Relaxed structures from a DFT study of these cases:
- a (111) superlattice of perovskite SrTiO3 and BaZrO3; 3 and 1 cation planes in turn, stress-free
- perovskite BaZrO3; stress-free

They can include metastable forms, forms that only their symmetry keeps from distorting, and reference structures, such as a clean host or a free molecule. Many lattices were held, and may come from another functional. Learned potentials proposed many of the starting structures, and made any amorphous part.

A crystal, started in the perovskite structure (2 Ba, 24 O, 6 Sr, 6 Ti and 2 Zr atoms), relaxed in PBEsol with the lattice free:
40
Lattice="3.9642 -3.9654 0 3.9727 3.974 7.9397 -3.9643 -3.9654 7.9312" pbc="T T T"
O 2.163 -2.104 0.061
O 0.091 -1.811 1.847
Ti 2.048 -1.929 2.019
O 1.869 -3.89 2.134
O 3.989 -2.104 2.089
O 2.063 1.842 3.918
Sr 0.109 -3.869 4.045
O -1.802 -2.104 4.026
O 1.886 -1.861 3.96
Sr 0.06 0.047 3.996
O 0.091 -5.776 5.813
O 2.128 -3.959 5.822
O 3.948 -1.912 5.794
Ti 1.988 1.976 5.924
Ti 2.015 -1.96 5.954
Ti -1.916 -1.929 5.985
O 1.852 -0.035 6.001
O 3.9 1.879 5.959
O -2.095 -3.89 6.099
O 0.025 -2.104 6.055
O 5.87 -1.956 7.836
O 1.886 -5.827 7.925
O 2.063 -2.123 7.884
Sr -0.004 -0.016 7.898
Ba 3.972 -0.007 7.909
Sr -3.856 -3.869 8.011
Sr 0.06 -3.918 7.961
O -1.837 -3.959 9.787
O -0.016 -1.912 9.76
O 2.035 -0.081 9.809
O 3.9 -2.087 9.924
Ti -1.949 -1.96 9.919
Ti 1.988 -1.989 9.89
Zr 2.026 2.013 9.928
O 1.852 -4 9.966
O 1.905 -1.956 11.802
Sr -0.005 -3.981 11.864
Ba 0.008 -0.007 11.875
O 2.035 -4.046 13.774
Zr 2.026 -1.952 13.894

A crystal, started in the perovskite structure (2 Ba, 24 O, 6 Sr, 6 Ti and 2 Zr atoms), relaxed in r2SCAN+rVV10 with the lattice free:
40
Lattice="3.9731 -3.9733 0 3.9805 3.9807 7.9529 -3.9727 -3.9729 7.9451" pbc="T T T"
O 0.096 -1.841 1.884
Ti 2.047 -1.941 2.016
O 1.918 -3.893 2.12
O 4.003 -2.072 2.078
O 2.051 1.87 3.931
Sr 0.091 -3.898 4.033
O -1.821 -2.074 4.038
O 1.914 -1.881 3.972
Sr 0.053 0.038 3.995
O 3.961 -1.941 5.827
O 0.096 -5.814 5.856
O 2.106 -3.96 5.857
Ti 1.983 1.968 5.925
Ti 2.011 -1.976 5.953
Ti -1.926 -1.941 5.989
O 1.888 -0.028 5.992
O 3.91 1.918 5.97
O -2.055 -3.893 6.093
O 0.03 -2.072 6.051
O 1.914 -5.854 7.945
O 2.051 -2.103 7.903
O 5.903 -1.963 7.853
Sr -0.009 -0.023 7.906
Ba 3.974 -0.014 7.917
O -1.821 -6.047 8.011
Sr -3.882 -3.897 8.005
Sr 0.053 -3.935 7.967
O -1.867 -3.96 9.829
O -0.012 -1.941 9.8
O 2.023 -0.078 9.845
O 3.91 -2.055 9.943
Ti -1.962 -1.976 9.925
Ti 1.983 -2.005 9.897
Zr 2.023 2.009 9.938
O 1.888 -4.001 9.965
O 1.93 -1.963 11.825
Sr -0.009 -3.996 11.878
Ba 0.002 -0.013 11.889
O 2.024 -4.051 13.818
Zr 2.024 -1.964 13.911

A crystal, started in the perovskite structure (2 Ba, 24 O, 6 Sr, 6 Ti and 2 Zr atoms), relaxed in LDA with the lattice free:
40
Lattice="3.9173 -3.922 0.004 3.9306 3.9272 7.8969 -3.9159 -3.9287 7.8902" pbc="T T T"
O 0.097 -1.689 1.872
Ti 2.01 -1.91 2.001
O 3.948 -2.153 2.055
O 1.89 -1.912 3.949
Sr 3.962 -3.88 3.969
Sr 0.075 -3.836 3.997
O -1.804 -1.98 4.013
O 0.097 -5.614 5.819
O 3.918 -1.815 5.784
O 2.194 -3.906 5.886
Ti 1.973 -1.952 5.909
Ti -1.906 -1.914 5.944
O 1.769 -0.035 5.912
O 3.866 1.749 5.878
Ti 1.955 1.934 5.878
O 0.031 -2.157 5.999
Sr -0.012 -0.023 7.843
O 1.911 1.9 7.801
Sr 0.076 -7.762 7.944
O 1.891 -5.837 7.896
Sr 0.045 -3.883 7.912
O 2.007 -2.019 7.854
Ba 3.926 -0.028 7.86
O -1.803 -5.905 7.96
O 0.001 -1.818 9.727
O -1.723 -3.909 9.829
O 3.866 -2.176 9.825
Ti 1.956 -1.991 9.825
Ti 1.974 -5.877 9.856
O 1.77 -3.961 9.859
O 2.161 -0.089 9.9
Zr 1.998 1.976 9.864
O 5.702 0.089 9.951
O 1.912 -2.026 11.749
Sr -0.011 -3.948 11.79
O -1.909 -2.022 11.797
Ba 0.009 -0.031 11.803
O 2.161 -4.014 13.847
Zr 1.999 -1.95 13.811
O 1.785 0.085 13.894
